Relaxed crystal structures

Y4As3S (I4/mmm), relaxed in r2SCAN:
{"group": "I4/mmm", "cell": {"a": 5.756, "c": 11.497}, "sites": [["Y", "4c", 0, 0.5, 0], ["Y", "4e", 0, 0, 0.2497], ["As", "2a", 0, 0, 0], ["As", "4d", 0, 0.5, 0.25], ["S", "2b", 0, 0, 0.5]]}

Y5Sb4S (C2/m), relaxed in r2SCAN:
{"group": "C2/m", "cell": {"a": 14.26, "b": 4.306, "c": 10.534, "beta": 119.49}, "sites": [["S", "2a", 0, 0, 0], ["Sb", "4i", 0.1984, 0, 0.8058], ["Sb", "4i", 0.3971, 0, 0.5994], ["Y", "2c", 0, 0, 0.5], ["Y", "4i", 0.1955, 0, 0.2887], ["Y", "4i", 0.5932, 0, 0.9035]]}

Ca3Y4S8 (R-3m), relaxed in r2SCAN:
{"group": "R-3m", "cell": {"a": 7.865, "c": 19.598}, "sites": [["Ca", "9e", 0.5, 0, 0], ["Y", "3b", 0, 0, 0.5], ["Y", "9d", 0.5, 0, 0.5], ["S", "6c", 0, 0, 0.2483], ["S", "18h", 0.4987, 0.5013, 0.2464]]}
